Relaxed structures: amorphous Ta64La31Hf5 oxide

A learned potential made each cell by melting and quenching, and DFT then relaxed it at 0 K.

A cell of the glass, with its volume free (Hf2La10O69Ta20), relaxed in r2SCAN+rVV10:
101
Lattice="11.2863 0 0 0 11.2863 0 0 0 11.2863" pbc="T T T"
O 5.893 0.243 0.049
Ta 10.462 2.438 0.09
La 2.842 2.352 0.175
O 2.478 10.685 0.223
O 0.618 1.389 0.334
O 11.258 9.771 0.271
O 1.894 5.919 0.425
O 8.218 10.003 0.42
O 9.038 1.336 0.556
O 7.179 4.455 0.672
Hf 0.864 7.933 1.155
Ta 6.345 9.942 1.233
Ta 6.343 6.244 1.343
O 2.814 8.296 1.625
O 6.374 8.077 1.685
La 9.748 5.506 1.802
O 9.97 8.227 1.781
O 10.442 3.095 2.019
O 4.766 5.724 1.992
O 4.693 10.257 2.133
O 2.331 3.452 2.169
Ta 2.715 10.153 2.241
La 9.927 10.891 2.179
O 2.901 0.881 2.316
O 0.476 6.509 2.599
O 0.887 9.599 2.616
O 7.13 10.617 2.794
O 7.566 5.924 2.889
La 2.708 5.659 3.143
O 0.457 1.162 3.353
Ta 2.188 2.168 3.641
O 9.105 1.152 3.816
Ta 10.432 2.557 3.908
O 9.165 4.057 3.958
O 3.176 9.932 4.093
La 10.971 8.137 4.312
O 3.5 3.684 4.361
O 9.7 10.058 4.358
La 5.401 10.987 4.366
O 0.803 3.321 4.512
Ta 7.885 5.341 4.723
O 1.886 7.646 4.833
O 3.138 1.21 4.994
O 9.552 6.398 4.987
O 6.456 4.092 5.114
O 4.336 6.041 5.091
Ta 8.984 0.051 5.578
O 7.199 0.693 5.554
O 6.988 6.799 5.622
O 4.989 8.872 5.58
Ta 2.979 8.843 5.757
O 10.104 1.744 5.949
Ta 4.573 4.103 5.865
O 0.513 5.231 6.313
O 8.698 4.62 6.534
Ta 5.291 7.047 6.467
O 8.284 9.64 6.53
O 5.073 2.416 6.636
O 2.232 10.257 6.603
O 10.748 7.817 6.797
Ta 10.076 5.897 6.921
O 10.543 10.639 6.93
La 7.339 2.661 7.074
O 2.972 3.879 7.062
O 3.5 7.637 7.225
La 2.966 1.146 7.327
O 5.213 5.282 7.32
O 0.783 2.456 7.433
O 8.725 0.783 7.723
Ta 9.529 8.977 7.742
Ta 10.728 1.114 7.844
Ta 1.324 4.313 7.787
O 8.837 7.018 8.053
O 5.909 7.651 8.3
O 10.772 5.146 8.567
O 5.865 11.023 8.589
O 0.908 0.244 8.822
O 1.923 5.897 8.847
O 7.351 5.16 8.98
O 3.12 9.838 9.137
O 8.199 8.909 9.319
O 10.63 9.432 9.296
Ta 7.325 7.025 9.393
O 10.109 1.936 9.468
O 6.961 2.556 9.494
O 3.683 1.169 9.611
La 3.718 7.454 9.677
O 1.334 3.659 9.8
La 7.886 0.413 9.939
Ta 4.66 10.817 9.916
Ta 1.319 10.083 10.096
Ta 6.325 4.135 10.309
Ta 0.718 5.492 10.353
O 1.615 8.223 10.383
O 4.555 3.817 10.578
O 5.786 6.282 10.651
O 5.21 9.133 10.809
O 10.817 6.929 11.017
Hf 9.535 8.594 11.036
O 10.526 4.395 11.15
O 8.15 7.009 11.181

A cell of the glass, with its volume free (HfLa10O67Ta20), relaxed in r2SCAN+rVV10:
98
Lattice="11.1548 0 0 0 11.1548 0 0 0 11.1548" pbc="T T T"
Ta 9.403 2.87 0.023
Ta 8.252 6.449 0.346
O 2.579 7.126 0.386
O 5.217 8.435 0.439
O 5.385 1.257 0.487
Ta 0.282 10.9 0.498
O 4.071 4.676 0.631
O 1.598 1.157 0.671
Ta 4.569 6.754 0.708
O 6.393 5.984 0.762
Ta 3.518 1.032 0.984
O 8.157 1.814 1.108
La 6.243 3.325 1.244
O 9.862 6.011 1.234
O 1.325 9.562 1.21
La 6.511 10.086 1.255
O 10.438 3.305 1.598
O 8.037 7.913 1.579
O 10.433 0.087 1.997
O 3.55 2.566 2.073
O 3.673 11.004 2.409
O 4.053 6.743 2.573
La 1.387 7.758 2.612
O 0.903 5.391 2.71
Ta 10.257 4.831 2.757
O 8.191 3.946 2.927
O 6.16 0.985 3.148
La 8.749 1.106 3.247
La 3.184 4.467 3.246
O 5.617 4.537 3.202
O 10.346 8.331 3.238
O 7.954 9.95 3.219
O 5.107 9.186 3.416
Ta 8.579 8.197 3.591
O 8.965 6.12 3.768
O 6.668 7.089 3.921
Ta 7.172 5.163 4.033
La 1.602 0.287 4.115
Ta 5.067 10.997 4.122
O 10.744 1.451 4.416
Ta 4.679 7.532 4.432
O 10.583 4.07 4.508
O 2.755 7.104 4.645
O 1.377 9.247 4.769
O 3.643 0.564 4.982
O 3.831 3.388 5.24
O 0.495 6.369 5.521
O 5.073 5.934 5.567
O 8.47 8.397 5.614
O 6.303 10.72 5.564
O 7.104 4.275 5.67
O 9.151 11.074 5.679
O 4.477 8.588 5.915
Ta 10.917 4.773 6.244
Ta 1.479 7.907 6.164
Ta 10.458 1.247 6.294
Ta 5.117 4.04 6.343
O 1.125 1.113 6.478
Ta 7.715 10.07 6.556
O 9.845 2.944 6.856
O 10.867 8.117 7.15
O 1.147 4.05 7.152
O 6.004 2.701 7.327
O 9.59 5.636 7.296
O 1.645 9.552 7.485
O 2.415 6.975 7.589
O 6.895 8.682 7.62
Hf 8.593 7.393 7.746
La 5.061 7.233 7.767
O 4.133 0.021 7.857
O 7.625 0.294 7.892
O 4.275 4.687 7.909
O 7.085 6.068 7.863
O 10.41 0.32 8.088
O 9.14 9.434 8.229
La 8.01 3.964 8.26
Ta 11.113 9.463 8.579
Ta 2.984 10.266 8.926
La 1.003 2.517 8.95
La 5.646 1.187 9.186
O 3.502 8.512 9.245
Ta 8.859 0.139 9.476
O 8.168 1.983 9.638
Ta 2.239 6.907 9.644
O 0.66 7.955 9.618
O 1.222 10.843 9.574
O 10.339 3.656 9.684
O 2.054 5.027 9.679
O 8.634 7.116 9.819
O 3.245 2.511 9.854
O 5.775 3.574 9.932
Ta 4.013 4.248 9.882
O 4.32 6.305 9.881
O 10.173 9.941 10.372
O 7.392 10.59 10.372
O 3.719 10.956 10.529
O 10.312 1.207 10.58
O 8.199 4.413 11.061

A cell of the glass, with its volume free (Hf2La9O70Ta21), relaxed in r2SCAN+rVV10:
102
Lattice="11.2988 0 0 0 11.2988 0 0 0 11.2988" pbc="T T T"
O 8.356 4.347 0.011
O 10.414 5.861 0.05
Hf 1.294 10.981 0.059
O 11.17 1.166 0.488
La 0.914 7.179 0.462
O 10.869 9.586 0.602
O 1.085 3.606 0.744
O 2.232 9.337 0.795
O 2.497 1.252 0.894
Ta 8.75 6.062 0.882
O 6.051 9.278 0.925
O 8.504 2.052 1.42
Ta 6.504 2.264 1.406
Ta 1.061 2.121 1.831
O 4.766 2.886 1.94
La 9.532 11.257 1.941
O 6.17 0.541 2.001
O 9.376 4.779 2.318
O 7.522 6.795 2.295
O 10.035 7.397 2.273
O 0.962 11.005 2.391
O 3.9 5.842 2.533
Ta 2.235 9.631 2.688
O 4.004 10.322 2.682
O 7.053 3.569 2.827
O 7.919 9.524 2.801
Ta 5.929 9.721 2.82
O 10.716 2.286 2.94
O 1.776 7.776 2.859
Ta 8.964 3.158 3.104
O 2.091 2.363 3.436
O 1.135 5.029 3.385
Ta 8.726 7.86 3.475
O 5.588 8.135 3.597
La 4.145 1.336 3.736
Ta 2.541 6.12 3.732
La 5.975 5.58 3.753
O 8.373 1.161 3.906
O 5.968 10.753 4.541
O 2.216 9.997 4.623
O 8.162 6.555 4.763
O 5.913 2.044 4.949
O 9.266 3.546 4.933
O 9.453 9.033 4.869
O 3.514 4.893 5.049
La 0.558 3.367 5.079
Ta 7.216 0.797 5.331
O 2.913 7.356 5.309
O 0.456 0.964 5.455
O 5.633 6.443 6.019
Ta 1.672 11.017 6.072
O 7.139 4.547 6.172
O 0.479 5.385 6.195
O 9.355 0.103 6.286
O 3.259 0.812 6.263
Ta 3.802 6.21 6.488
O 7.224 8.36 6.52
Ta 8.851 9.467 6.665
Ta 7.66 6.453 6.756
O 7.176 10.682 6.816
Ta 8.541 3.491 6.883
O 7.541 1.868 6.96
O 10.401 2.684 7.033
La 5.132 9.486 7.008
O 9.278 5.3 7.149
O 0.124 10.154 7.056
O 9.43 7.618 7.181
O 0.989 7.668 7.299
Ta 10.653 0.839 7.552
Ta 10.987 6.243 7.602
O 2.65 9.973 7.583
O 1.258 1.045 7.915
O 4.234 7.539 7.925
O 2.982 5.379 7.99
O 5.043 0.214 8.324
Ta 3.248 0.83 8.457
O 7.068 6.148 8.521
O 9.13 9.957 8.542
Ta 1.188 9.02 8.558
O 8.199 3.571 8.805
O 11.295 5.042 8.964
La 7.357 0.418 9.107
O 9.752 1.275 9.11
O 3.409 2.469 9.209
O 6.539 9.312 9.303
O 10.911 7.954 9.476
Ta 3.601 6.438 9.553
O 2.258 7.983 9.722
O 0.219 10.391 9.654
Hf 6.855 4.639 9.919
O 4.856 4.94 9.881
O 2.705 11.131 9.94
Ta 9.766 9.392 10.342
La 10.366 3.477 10.392
O 4.799 7.531 10.566
Ta 6.517 8.214 10.786
O 6.222 2.654 10.858
O 2.519 5.686 10.915
O 8.587 10.753 11.035
O 8.599 7.993 11.094
O 6.956 6.255 11.175
La 3.501 3.498 11.28

A cell of the glass, with its volume free (HfLa10O67Ta20), relaxed in r2SCAN+rVV10:
98
Lattice="11.1356 0 0 0 11.1356 0 0 0 11.1356" pbc="T T T"
Ta 4.053 6.312 0.249
Ta 10.003 8.329 0.164
O 4.892 10.08 0.233
O 4.71 4.516 0.444
O 0.842 1.714 0.582
O 0.314 7.145 0.571
O 8.025 4.071 0.655
O 10.987 9.949 0.663
La 2.84 2.97 1.001
O 6.336 2.104 1.055
La 6.674 8.927 1.152
O 2.72 0.142 1.309
Ta 8.078 1.505 1.377
O 2.231 5.302 1.425
Ta 0.703 0.117 1.625
O 3.558 7.61 1.609
Ta 0.213 5.381 1.657
O 9.035 8.076 1.708
O 7.74 10.921 1.862
O 6.827 6.779 2.231
La 6.36 4.251 2.336
O 10.351 0.941 2.527
O 0.145 3.648 2.495
O 9.659 5.763 2.465
O 8.565 2.669 2.874
Ta 2.797 6.637 3.131
O 4.348 5.478 3.198
O 0.878 6.547 3.198
O 3.939 2.879 3.27
Ta 8.384 6.871 3.289
O 1.189 10.444 3.318
O 5.658 9.491 3.383
La 3.561 10.472 3.597
Ta 10.323 2.52 3.791
O 8.324 8.849 3.842
O 7.614 5.279 4.106
O 3.118 8.157 4.231
O 0.971 2.987 4.659
Ta 3.862 4.097 4.696
O 2.537 5.553 4.831
Ta 6.864 9.586 4.84
La 10.518 9.776 4.907
O 6.915 2.262 4.962
O 10.74 1.072 5.123
O 9.549 3.709 5.118
O 9.383 6.976 5.083
O 2.964 0.795 5.379
O 8.153 10.947 5.45
O 5.496 4.352 5.493
La 0.252 5.422 5.549
Hf 7.579 4.056 5.741
O 0.868 7.829 5.663
O 5.604 10.969 5.734
O 6.845 8.139 5.952
Ta 1.296 1.659 6.054
O 2.938 3.226 6.127
Ta 2.671 8.001 6.261
O 3.538 9.654 6.275
Ta 7.069 1.149 6.458
O 3.927 6.805 6.837
O 0.928 10.808 6.812
Ta 8.728 7.229 6.9
O 7.557 5.703 6.952
O 9.586 9.1 7.013
Ta 4.025 0.279 7.051
O 0.6 2.686 7.443
O 7.745 2.68 7.359
O 5.414 1.537 7.511
O 1.725 5.153 7.548
O 10.225 6.348 7.535
O 2.732 1.505 7.832
O 1.843 8.385 8.046
Ta 2.663 3.606 8.125
O 7.48 11.06 8.129
La 5.631 6.483 8.302
O 7.741 8.072 8.393
O 4.41 4.108 8.528
Ta 0.748 9.899 8.497
Ta 8.692 9.809 8.688
O 4.134 10.52 8.739
O 10.246 11.023 8.793
O 9.562 3.999 9.016
La 0.696 6.205 9.345
O 10.733 8.584 9.384
O 6.968 4.912 9.475
La 10.801 2.201 9.681
La 6.139 2.77 9.687
O 1.848 3.558 9.831
O 3.026 6.406 9.895
O 1.731 10.672 9.872
Ta 8.681 4.964 10.315
O 9.142 6.787 10.399
O 4.086 1.671 10.484
O 8.467 9.477 10.558
Ta 3.596 11.029 10.55
O 5.54 7.168 10.689
O 8.775 1.561 10.786
O 10.73 4.718 11.127

A cell of the glass, with its volume free (Hf2La10O69Ta20), relaxed in r2SCAN+rVV10:
101
Lattice="11.1051 0 0 0 11.1051 0 0 0 11.1051" pbc="T T T"
O 0.77 4.205 0.326
O 3.977 6.544 0.391
O 11.083 7.094 0.382
O 3.194 3.533 0.634
Ta 4.548 1.995 0.688
O 3.146 9.221 0.694
Ta 1.236 2.383 0.845
O 5.771 0.534 0.873
O 8.501 10.358 0.925
O 2.779 1.091 0.955
O 10.676 1.507 1.047
O 5.999 8.802 0.971
Ta 9.94 8.512 1.208
O 6.248 5.808 1.399
O 9.532 4.72 1.466
O 8.231 2.048 1.579
O 2.045 5.772 1.691
Ta 0.027 5.664 1.805
O 8.243 7.88 1.955
Ta 9.262 0.616 2.216
O 10.495 10.043 2.313
O 5.206 2.652 2.384
Ta 6.508 7.572 2.559
Ta 3.511 9.357 2.553
O 1.335 2.756 2.707
O 10.551 7.328 2.732
La 7.607 3.972 2.81
O 4.51 7.831 2.949
O 4.437 10.886 3.001
O 1.84 9.341 3.298
O 7.804 0.163 3.459
La 3.196 4.441 3.596
O 0.341 5.081 3.632
O 10.487 1.029 3.753
O 6.843 6.059 3.765
Ta 5.561 1.235 3.992
O 6.76 8.647 4.132
Hf 0.234 10.216 4.215
O 9.335 3.66 4.291
Hf 0.115 3.026 4.378
O 6.895 2.436 4.495
O 9.455 9.395 4.644
O 4.138 2.142 4.678
Ta 7.766 10.073 5.056
O 1.906 3.594 5.159
La 10.348 6.8 5.181
O 4.446 5.67 5.258
O 5.873 10.97 5.278
O 1.654 0.022 5.383
Ta 6.366 6.146 5.675
O 0.493 8.851 5.747
O 8.148 6.885 6.081
O 8.496 0.428 6.303
O 10.889 2.266 6.327
O 6.77 4.543 6.324
O 3.22 8.567 6.347
La 8.438 2.927 6.371
La 2.841 1.954 6.541
O 10.031 4.938 6.665
O 1.237 6.143 6.698
Ta 1.857 9.744 6.79
O 7.502 9.397 6.88
O 5.704 7.123 7.216
La 3.442 6.16 7.436
La 5.164 9.541 7.448
O 4.678 2.998 7.567
O 3.317 10.878 7.649
O 6.307 0.639 7.809
O 0.986 0.392 7.907
O 1.464 3.536 7.899
Ta 0.236 5.167 7.991
Ta 8.206 10.944 8.16
Ta 0.147 2.042 8.251
O 9.703 9.648 8.389
O 7.36 3.101 8.546
La 7.907 7.24 8.496
O 1.269 8.989 8.512
O 9.485 1.297 8.596
O 10.368 6.795 8.637
Ta 5.754 2.186 8.776
O 10.317 3.719 8.987
O 3.626 8.046 9.044
O 7.271 9.543 9.284
O 1.663 5.806 9.438
Ta 10.76 8.532 9.489
O 4.187 4.955 9.683
O 4.269 1.494 9.909
La 2.373 10.866 9.945
O 7.475 0.8 9.981
O 1.117 1.817 10.034
O 7.575 5.224 10.014
O 5.979 7.162 9.961
O 5.003 10.014 10.017
La 8.713 3.076 10.5
O 9.089 8.219 10.543
Ta 4.48 8.242 10.643
Ta 5.859 5.358 10.704
O 5.887 3.255 10.837
Ta 2.607 5.231 10.959
O 0.18 9.584 10.968
Ta 6.825 10.385 11.005

A cell of the glass, with its volume free (Hf2La10O69Ta20), relaxed in r2SCAN+rVV10:
101
Lattice="11.4203 0 0 0 11.4203 0 0 0 11.4203" pbc="T T T"
O 5.842 4.087 0.002
O 5.819 9.298 0.112
O 3.639 5.408 0.444
O 3.406 9.866 0.374
Ta 10.312 3.595 0.497
O 9.372 1.881 0.557
O 7.16 0.62 1.021
Ta 3.995 3.611 1.135
O 0.412 7.296 1.11
O 10.954 0.019 1.234
La 1.251 9.703 1.248
O 5.557 6.945 1.436
O 4.93 1.975 1.611
O 8.87 9.476 1.63
Ta 8.922 11.336 1.627
O 0.254 2.843 1.675
O 9.62 4.689 1.84
Hf 4.631 8.803 1.765
O 2.904 7.987 2.148
O 2.731 3.688 2.45
Ta 5.886 0.567 2.51
O 1.782 0.273 2.649
O 5.211 4.611 2.601
La 1.856 5.985 2.565
Ta 0.297 1.349 2.837
O 4.646 10.608 2.805
O 9.836 0.88 3.176
O 7.567 11.102 3.213
O 7.507 6.476 3.317
Ta 5.611 6.26 3.558
O 5.391 8.16 3.603
Hf 9.247 5.405 3.697
O 10.171 7.232 3.845
O 1.009 9.425 3.797
O 6.008 1.564 4.029
La 8.097 8.744 3.972
O 7.976 3.95 4.351
O 3.692 5.869 4.39
O 10.864 4.428 4.545
O 0.63 1.932 4.563
La 4.58 3.335 4.689
O 1.294 6.756 4.708
La 3 10.575 4.829
Ta 11.364 8.437 4.945
La 8.289 1.588 4.972
O 9.86 9.518 5.112
O 3.264 1.458 5.154
O 6.048 5.544 5.307
O 2.485 3.902 5.724
O 9.068 5.785 5.892
Ta 2.422 5.835 5.975
O 7.013 8.501 6.067
Ta 1.724 1.975 6.215
O 6.32 3.037 6.296
Ta 7.418 4.508 6.259
O 4.735 10.187 6.318
O 9.867 0.662 6.35
Ta 10.536 4.528 6.391
O 1.541 0.134 6.536
O 7.312 0.016 6.635
O 8.996 3.335 6.635
O 0.688 8.713 6.643
O 0.691 5.607 6.886
O 3.244 7.42 6.866
O 0.234 3.006 7.044
Ta 6.374 9.837 7.099
Ta 9.007 0.09 7.845
O 3.047 5.178 7.928
O 2.53 2.23 8.102
O 7.432 5.22 8.135
O 8.301 9.77 8.349
La 1.281 10.13 8.434
O 10.203 5.011 8.462
Ta 3.259 6.932 8.701
O 8.382 1.48 8.87
O 5.311 2.488 8.937
O 3.419 11.235 8.93
O 10.676 11.319 8.901
La 1.13 4.076 9.026
O 5.818 9.441 8.952
O 3.174 8.75 9.373
Ta 3.808 1.681 9.472
Ta 8.697 5.484 9.481
O 1.591 6.537 9.635
O 4.847 6.543 9.616
O 9.655 7.12 10.123
Ta 4.462 10.1 10.206
O 11.195 2.504 10.311
O 0.329 8.873 10.395
La 7.975 8.991 10.539
O 5.05 0.49 10.61
La 7.065 2.098 10.571
O 7.279 6.471 10.631
O 1.143 0.051 10.679
Ta 10.828 0.665 10.678
O 8.712 4.04 10.652
Ta 0.078 7.073 10.734
O 3.169 2.783 10.925
O 9.106 11.019 11
O 11.358 5.015 11.058
Ta 5.554 5.914 11.267
